Relaxed structures from a DFT study of Pt on Si's site at the 90° Shockley partial in Si (Fd-3m)

They can include metastable forms and reference structures, such as a clean host or a free molecule. Learned potentials proposed many of the starting structures, and made any amorphous part.

The defect in the dipole's cell (PtSi575, charge +1), relaxed in r2SCAN:
576
Lattice="18.8602 -18.9094 0.0129 21.0645 18.9094 -0.0214 0 0 15.3992" pbc="T T T"
Si 21.842 -15.35 0.011
Si 15.062 -13.011 0.021
Si 21.733 -12.992 0.013
Si 17.284 -12.214 0.018
Si 23.919 -12.161 0.012
Si 10.543 -9.862 0.02
Si 17.256 -9.847 0.014
Si 23.897 -9.817 0.008
Si 19.482 -9.06 0.012
Si 19.517 -6.697 0.012
Si 26.131 -6.692 0.002
Si 8.261 -5.881 0.008
Si 15.07 -5.905 0.007
Si 21.745 -5.906 0.008
Si 28.345 -5.92 0.023
Si 28.397 -3.572 0.034
Si 15.169 -3.537 0.006
Si 21.853 -3.545 0.01
Si 3.693 -2.761 0.015
Si 17.442 -2.762 0.006
Si 24.088 -2.754 0.001
Si 17.738 -0.411 0.015
Si 1.106 0.391 0.016
Si 19.975 0.394 -0.004
Si 20.254 2.746 0.006
Si 7.343 2.792 -0.002
Si 13.743 2.895 0.017
Si 22.502 3.54 0.005
Si 36.223 3.532 0.021
Si 15.951 3.606 0.008
Si 29.348 5.834 0.025
Si 16.012 5.942 0.01
Si 22.612 5.9 0.004
Si 31.593 6.647 0.005
Si 18.222 6.711 0.003
Si 24.855 6.677 0.006
Si 24.891 9.044 0.002
Si 11.643 9.068 -0.009
Si 18.246 9.059 0.003
Si 13.849 9.832 0.025
Si 20.458 9.841 -0.005
Si 27.125 9.83 0.014
Si 20.43 12.195 -0.012
Si 27.106 12.205 0
Si 16.022 12.95 -0.011
Si 22.639 12.988 -0.009
Si 22.55 15.346 -0.016
Si 18.115 16.125 -0.015
Si 3.365 -0.401 0.073
Si 7.636 0.428 0.07
Si 34.007 2.705 0.101
Si 29.316 3.44 0.05
Si 13.828 12.166 0.058
Si 30.613 -2.83 0.164
Si 13.35 0.612 0.264
Si 31.164 -0.583 0.681
Si 11.137 0.617 1.256
Si 33.389 -0.583 1.669
Si 11.723 -3.428 1.806
Si 10.578 2.868 1.759
Si 16.37 -16.186 1.927
Si 18.556 -15.358 1.932
Si 18.413 -13.005 1.939
Si 25.023 -12.957 1.921
Si 13.876 -12.283 1.946
Si 20.621 -12.205 1.938
Si 13.885 -9.884 1.936
Si 20.592 -9.848 1.933
Si 27.188 -9.813 1.907
Si 16.123 -9.08 1.941
Si 29.407 -9.086 1.926
Si 9.422 -9.031 1.941
Si 22.801 -9.045 1.935
Si 29.405 -6.765 1.934
Si 16.163 -6.7 1.943
Si 22.833 -6.693 1.933
Si 9.434 -6.63 1.929
Si 18.409 -5.917 1.938
Si 25.049 -5.908 1.926
Si 11.688 -5.827 1.869
Si 18.517 -3.551 1.942
Si 25.142 -3.555 1.929
Si 4.842 -3.537 1.946
Si 33.764 -2.884 1.936
Si 20.767 -2.757 1.931
Si 14.059 -2.705 1.909
Si 21.045 -0.403 1.915
Si 27.615 -0.423 1.884
Si 23.316 0.387 1.865
Si 37.761 0.371 1.897
Si 23.61 2.738 1.919
Si 4.082 2.758 1.929
Si 16.964 2.754 1.937
Si 19.189 3.544 1.934
Si 25.898 3.493 1.915
Si 6.233 3.609 1.903
Si 12.712 3.732 1.922
Si 32.688 5.809 1.941
Si 19.293 5.901 1.929
Si 25.977 5.87 1.922
Si 12.732 6.04 1.931
Si 14.947 6.742 1.935
Si 21.517 6.693 1.928
Si 8.342 6.772 1.862
Si 28.26 9.035 1.938
Si 14.952 9.071 1.946
Si 21.556 9.053 1.926
Si 23.781 9.842 1.925
Si 17.153 9.85 1.928
Si 17.121 12.194 1.925
Si 23.761 12.207 1.921
Si 19.323 12.97 1.914
Si 25.984 13.006 1.925
Si 19.237 15.314 1.896
Si 21.421 16.127 1.908
Si 21.121 18.484 1.911
Si 31.6 -5.997 2.021
Si 27.359 -2.779 1.958
Si 7.065 -2.706 1.955
Si 14.53 -0.375 2.01
Si 4.489 0.411 1.997
Si 16.747 0.399 1.962
Si 28.235 6.636 1.961
Si 31.586 -3.67 2.095
Si 6.8 -0.34 2.105
Si 30.344 2.67 2.054
Si 32.679 3.406 2.066
Si 29.808 0.355 2.329
Si 11.236 -0.343 3.462
Si 34.46 0.375 3.631
Si 9.471 3.686 3.695
Si 26.089 -9.066 3.839
Si 12.77 -9.038 3.847
Si 12.792 -6.638 3.825
Si 24.072 -2.763 3.849
Si 10.663 -2.65 3.754
Si 36.665 -0.492 3.777
Si 24.293 -0.407 3.825
Si 1.119 0.393 3.843
Si 26.511 0.371 3.777
Si 13.684 2.783 3.828
Si 36.196 3.359 3.806
Si 22.515 3.537 3.846
Si 22.623 5.902 3.849
Si 9.449 6.011 3.764
Si 24.867 6.683 3.845
Si 24.908 9.059 3.847
Si 20.421 12.187 3.847
Si 27.148 12.253 3.847
Si 22.63 12.976 3.845
Si 22.533 15.331 3.838
Si 18.158 16.09 3.831
Si 19.661 -16.158 3.863
Si 21.844 -15.348 3.867
Si 14.998 -13.13 3.855
Si 21.731 -12.996 3.86
Si 17.241 -12.28 3.859
Si 23.924 -12.195 3.856
Si 17.236 -9.895 3.858
Si 23.889 -9.85 3.855
Si 10.531 -9.848 3.864
Si 19.466 -9.089 3.857
Si 19.51 -6.721 3.857
Si 26.096 -6.737 3.851
Si 28.311 -6.029 3.854
Si 15.053 -5.877 3.864
Si 21.736 -5.917 3.855
Si 8.323 -5.801 3.865
Si 28.335 -3.721 3.865
Si 21.845 -3.557 3.853
Si 34.84 -3.605 3.876
Si 15.128 -3.499 3.87
Si 8.315 -3.388 3.854
Si 3.668 -2.771 3.863
Si 17.421 -2.748 3.867
Si 3.349 -0.41 3.868
Si 17.722 -0.397 3.923
Si 13.432 0.424 3.902
Si 19.992 0.393 3.873
Si 20.266 2.746 3.856
Si 26.955 2.704 3.88
Pt 33.95 2.653 3.896
Si 7.298 2.893 3.855
Si 15.9 3.554 3.857
Si 29.33 5.836 3.921
Si 15.99 5.907 3.86
Si 18.205 6.689 3.853
Si 31.574 6.669 3.86
Si 11.641 6.778 3.852
Si 18.236 9.04 3.85
Si 11.638 9.099 3.859
Si 13.857 9.823 3.878
Si 20.448 9.832 3.852
Si 27.146 9.862 3.856
Si 13.846 12.147 3.909
Si 16.027 12.96 3.861
Si 30.469 -2.853 4.025
Si 29.274 3.439 3.991
Si 7.708 0.603 4.122
Si 29.915 -0.598 4.535
Si 9.911 0.607 5.124
Si 27.697 -0.604 5.527
Si 10.447 2.853 5.627
Si 11.713 -3.438 5.739
Si 33.463 -0.339 5.661
Si 37.74 0.362 5.709
Si 32.734 3.598 5.696
Si 8.357 6.754 5.714
Si 21.135 18.493 5.748
Si 16.317 -16.198 5.778
Si 18.52 -15.373 5.784
Si 18.399 -13.017 5.785
Si 25.022 -12.942 5.795
Si 13.917 -12.237 5.774
Si 20.611 -12.218 5.783
Si 13.907 -9.854 5.764
Si 20.58 -9.861 5.784
Si 27.197 -9.821 5.76
Si 16.14 -9.066 5.778
Si 22.789 -9.064 5.778
Si 29.404 -9.052 5.793
Si 9.42 -9.036 5.796
Si 16.177 -6.695 5.775
Si 22.815 -6.716 5.781
Si 29.406 -6.727 5.801
Si 9.432 -6.639 5.788
Si 31.613 -5.977 5.839
Si 18.42 -5.916 5.779
Si 25.026 -5.942 5.775
Si 11.682 -5.835 5.764
Si 4.826 -3.553 5.781
Si 18.531 -3.555 5.779
Si 25.091 -3.605 5.779
Si 27.3 -2.887 5.77
Si 20.78 -2.757 5.779
Si 7.035 -2.709 5.771
Si 14.02 -2.699 5.818
Si 33.722 -2.738 5.753
Si 21.062 -0.405 5.791
Si 4.327 0.406 5.822
Si 16.588 0.404 5.846
Si 23.3 0.4 5.773
Si 16.951 2.748 5.785
Si 4.085 2.771 5.782
Si 23.587 2.751 5.784
Si 19.184 3.537 5.777
Si 25.854 3.53 5.788
Si 6.242 3.631 5.8
Si 12.659 3.586 5.755
Si 12.701 5.932 5.763
Si 19.291 5.898 5.778
Si 25.959 5.897 5.784
Si 32.729 5.941 5.794
Si 14.913 6.699 5.785
Si 21.519 6.684 5.775
Si 28.21 6.675 5.817
Si 14.936 9.039 5.799
Si 21.556 9.045 5.775
Si 28.25 9.058 5.791
Si 17.144 9.818 5.777
Si 23.781 9.83 5.774
Si 17.125 12.161 5.772
Si 23.756 12.195 5.77
Si 19.318 12.971 5.776
Si 25.977 12.992 5.771
Si 19.238 15.323 5.775
Si 21.425 16.132 5.767
Si 31.6 -3.647 5.89
Si 6.534 -0.374 5.883
Si 14.266 -0.337 5.947
Si 30.568 2.705 5.906
Si 31.254 0.414 6.154
Si 9.819 -0.374 7.309
Si 26.77 0.335 7.542
Si 10.414 -2.683 7.597
Si 24.45 -0.41 7.642
Si 34.53 0.394 7.589
Si 33.993 2.725 7.624
Si 9.467 3.678 7.587
Si 9.44 6.002 7.641
Si 19.644 -16.158 7.716
Si 21.833 -15.351 7.717
Si 15.061 -13.007 7.705
Si 21.731 -12.993 7.71
Si 17.283 -12.213 7.711
Si 23.918 -12.162 7.709
Si 10.535 -9.844 7.728
Si 17.256 -9.846 7.709
Si 23.896 -9.819 7.706
Si 12.781 -9.063 7.694
Si 19.482 -9.059 7.709
Si 26.105 -9.034 7.684
Si 12.815 -6.676 7.673
Si 19.517 -6.697 7.71
Si 26.13 -6.693 7.699
Si 8.261 -5.881 7.714
Si 15.07 -5.905 7.703
Si 21.744 -5.905 7.707
Si 28.343 -5.922 7.72
Si 28.394 -3.576 7.728
Si 34.806 -3.609 7.664
Si 8.19 -3.508 7.7
Si 15.17 -3.537 7.703
Si 21.852 -3.545 7.709
Si 3.692 -2.76 7.721
Si 17.442 -2.762 7.704
Si 24.087 -2.754 7.701
Si 17.738 -0.411 7.713
Si 36.735 -0.417 7.657
Si 1.101 0.39 7.733
Si 19.975 0.394 7.695
Si 20.253 2.746 7.708
Si 26.995 2.698 7.679
Si 7.343 2.791 7.701
Si 13.744 2.894 7.716
Si 22.5 3.54 7.71
Si 36.215 3.538 7.673
Si 15.952 3.606 7.707
Si 29.338 5.84 7.731
Si 16.012 5.942 7.71
Si 22.611 5.9 7.707
Si 11.645 6.746 7.682
Si 18.222 6.711 7.704
Si 24.854 6.678 7.712
Si 31.576 6.675 7.725
Si 24.891 9.045 7.706
Si 11.643 9.069 7.69
Si 18.247 9.058 7.706
Si 13.849 9.835 7.723
Si 20.458 9.841 7.702
Si 27.124 9.832 7.719
Si 20.43 12.195 7.701
Si 27.105 12.206 7.704
Si 16.021 12.96 7.679
Si 22.638 12.988 7.697
Si 22.549 15.347 7.695
Si 18.113 16.129 7.684
Si 3.362 -0.401 7.783
Si 7.636 0.428 7.771
Si 29.288 3.445 7.768
Si 13.829 12.17 7.754
Si 30.608 -2.835 7.85
Si 13.351 0.611 7.963
Si 31.15 -0.588 8.339
Si 11.138 0.616 8.955
Si 33.35 -0.586 9.347
Si 11.724 -3.429 9.505
Si 10.581 2.869 9.458
Si 16.307 -16.151 9.626
Si 18.515 -15.352 9.634
Si 18.414 -12.994 9.634
Si 25.021 -12.957 9.62
Si 13.891 -12.262 9.633
Si 20.623 -12.203 9.634
Si 13.889 -9.87 9.628
Si 20.593 -9.845 9.631
Si 27.186 -9.814 9.606
Si 16.129 -9.07 9.637
Si 29.405 -9.087 9.625
Si 22.802 -9.044 9.632
Si 29.403 -6.766 9.631
Si 16.165 -6.693 9.64
Si 22.835 -6.692 9.631
Si 9.435 -6.63 9.636
Si 18.412 -5.913 9.636
Si 25.051 -5.907 9.624
Si 11.69 -5.829 9.569
Si 25.145 -3.555 9.627
Si 4.841 -3.535 9.65
Si 18.518 -3.548 9.641
Si 33.755 -2.878 9.616
Si 20.769 -2.756 9.631
Si 14.06 -2.706 9.608
Si 21.044 -0.402 9.615
Si 27.616 -0.423 9.584
Si 23.314 0.387 9.566
Si 37.714 0.4 9.608
Si 23.609 2.738 9.625
Si 4.078 2.76 9.632
Si 16.963 2.754 9.637
Si 32.721 3.394 9.599
Si 19.187 3.544 9.635
Si 25.896 3.492 9.627
Si 6.23 3.609 9.603
Si 12.714 3.732 9.621
Si 32.71 5.807 9.62
Si 19.292 5.901 9.631
Si 25.978 5.869 9.627
Si 12.732 6.041 9.63
Si 14.947 6.744 9.634
Si 21.517 6.692 9.631
Si 8.341 6.772 9.561
Si 28.262 9.034 9.643
Si 14.951 9.074 9.644
Si 21.556 9.052 9.629
Si 23.78 9.843 9.629
Si 17.15 9.857 9.626
Si 17.115 12.203 9.62
Si 23.76 12.208 9.625
Si 19.313 12.987 9.62
Si 25.983 13.008 9.629
Si 19.215 15.337 9.611
Si 21.403 16.14 9.612
Si 21.087 18.499 9.622
Si 9.424 -9.03 9.655
Si 31.596 -5.996 9.717
Si 27.363 -2.781 9.655
Si 7.065 -2.705 9.657
Si 14.531 -0.376 9.709
Si 4.49 0.413 9.7
Si 16.747 0.398 9.662
Si 30.374 2.656 9.73
Si 28.236 6.636 9.67
Si 31.58 -3.669 9.785
Si 6.8 -0.339 9.807
Si 29.816 0.346 10.014
Si 11.238 -0.344 11.162
Si 34.256 0.346 11.372
Si 9.474 3.687 11.393
Si 26.089 -9.066 11.538
Si 12.775 -9.039 11.547
Si 26.095 -6.737 11.55
Si 12.793 -6.638 11.525
Si 24.079 -2.76 11.548
Si 10.665 -2.652 11.453
Si 24.296 -0.404 11.524
Si 36.57 -0.415 11.479
Si 1.109 0.402 11.541
Si 26.514 0.371 11.475
Si 33.978 2.708 11.525
Si 13.684 2.782 11.527
Si 22.513 3.536 11.549
Si 36.205 3.528 11.531
Si 22.623 5.9 11.55
Si 9.448 6.012 11.464
Si 24.867 6.682 11.548
Si 18.233 9.045 11.548
Si 24.909 9.058 11.548
Si 20.415 12.192 11.545
Si 27.15 12.253 11.548
Si 22.624 12.983 11.544
Si 22.523 15.34 11.537
Si 18.114 16.147 11.533
Si 19.639 -16.149 11.562
Si 21.83 -15.345 11.565
Si 15.056 -13.015 11.557
Si 21.729 -12.993 11.56
Si 17.282 -12.22 11.559
Si 23.923 -12.194 11.555
Si 10.545 -9.873 11.567
Si 17.258 -9.854 11.557
Si 23.888 -9.849 11.554
Si 19.484 -9.065 11.557
Si 19.52 -6.704 11.556
Si 28.311 -6.032 11.553
Si 15.054 -5.877 11.563
Si 21.744 -5.907 11.555
Si 8.325 -5.8 11.567
Si 28.336 -3.724 11.564
Si 21.852 -3.551 11.552
Si 34.817 -3.6 11.571
Si 15.129 -3.499 11.57
Si 8.317 -3.387 11.555
Si 3.662 -2.767 11.562
Si 17.421 -2.748 11.567
Si 3.341 -0.406 11.567
Si 17.721 -0.397 11.623
Si 13.433 0.424 11.601
Si 19.992 0.392 11.573
Si 20.265 2.746 11.557
Si 26.982 2.7 11.58
Si 7.301 2.895 11.553
Si 15.899 3.555 11.557
Si 29.35 5.823 11.62
Si 15.989 5.908 11.559
Si 31.603 6.63 11.562
Si 18.203 6.692 11.552
Si 11.641 6.779 11.551
Si 11.637 9.099 11.558
Si 13.855 9.826 11.577
Si 20.445 9.835 11.551
Si 27.147 9.862 11.558
Si 13.84 12.15 11.608
Si 16.021 12.966 11.558
Si 30.471 -2.859 11.724
Si 29.322 3.425 11.686
Si 7.712 0.605 11.82
Si 29.915 -0.608 12.23
Si 9.914 0.608 12.823
Si 27.698 -0.608 13.222
Si 10.448 2.854 13.326
Si 11.714 -3.44 13.439
Si 33.422 -0.413 13.414
Si 37.705 0.392 13.397
Si 8.355 6.753 13.414
Si 21.111 18.506 13.437
Si 16.289 -16.161 13.487
Si 18.503 -15.364 13.489
Si 18.405 -13.004 13.489
Si 25.02 -12.942 13.495
Si 13.936 -12.215 13.488
Si 20.616 -12.213 13.487
Si 20.583 -9.855 13.485
Si 13.912 -9.839 13.472
Si 27.194 -9.823 13.46
Si 16.147 -9.056 13.482
Si 22.792 -9.062 13.479
Si 29.4 -9.057 13.494
Si 9.427 -9.047 13.491
Si 16.179 -6.688 13.478
Si 22.817 -6.713 13.482
Si 29.4 -6.734 13.502
Si 9.436 -6.646 13.486
Si 31.605 -5.987 13.544
Si 18.423 -5.911 13.481
Si 25.028 -5.941 13.475
Si 11.684 -5.838 13.464
Si 4.826 -3.552 13.476
Si 18.532 -3.551 13.48
Si 25.094 -3.605 13.48
Si 27.305 -2.891 13.47
Si 20.782 -2.755 13.479
Si 33.711 -2.778 13.478
Si 7.035 -2.706 13.468
Si 14.021 -2.7 13.519
Si 21.063 -0.404 13.491
Si 4.33 0.408 13.515
Si 16.587 0.404 13.546
Si 23.301 0.4 13.472
Si 16.949 2.748 13.485
Si 4.086 2.773 13.474
Si 23.594 2.75 13.481
Si 19.182 3.538 13.477
Si 25.866 3.526 13.481
Si 32.855 3.511 13.523
Si 6.243 3.632 13.495
Si 12.66 3.587 13.454
Si 12.701 5.933 13.462
Si 19.289 5.899 13.476
Si 25.966 5.893 13.481
Si 32.777 5.881 13.488
Si 14.913 6.7 13.484
Si 21.518 6.684 13.473
Si 28.22 6.667 13.511
Si 14.934 9.041 13.498
Si 21.555 9.044 13.471
Si 28.256 9.051 13.488
Si 17.142 9.822 13.475
Si 23.78 9.831 13.471
Si 17.12 12.166 13.47
Si 23.756 12.196 13.465
Si 19.31 12.984 13.467
Si 25.976 12.993 13.469
Si 19.22 15.342 13.459
Si 21.411 16.143 13.463
Si 31.585 -3.662 13.6
Si 6.536 -0.372 13.579
Si 14.266 -0.338 13.648
Si 30.63 2.686 13.602
Si 31.236 0.381 13.883
Si 9.819 -0.374 15.008
Si 26.774 0.333 15.239
Si 10.414 -2.683 15.295
Si 24.452 -0.411 15.341
Si 34.54 0.386 15.297
Si 9.467 3.678 15.285
Si 9.44 6.001 15.341
Si 19.657 -16.157 15.403
Si 12.782 -9.064 15.401
Si 26.106 -9.033 15.385
Si 12.815 -6.676 15.377
Si 34.811 -3.622 15.38
Si 8.19 -3.508 15.396
Si 36.743 -0.421 15.355
Si 27.012 2.695 15.369
Si 11.645 6.745 15.382
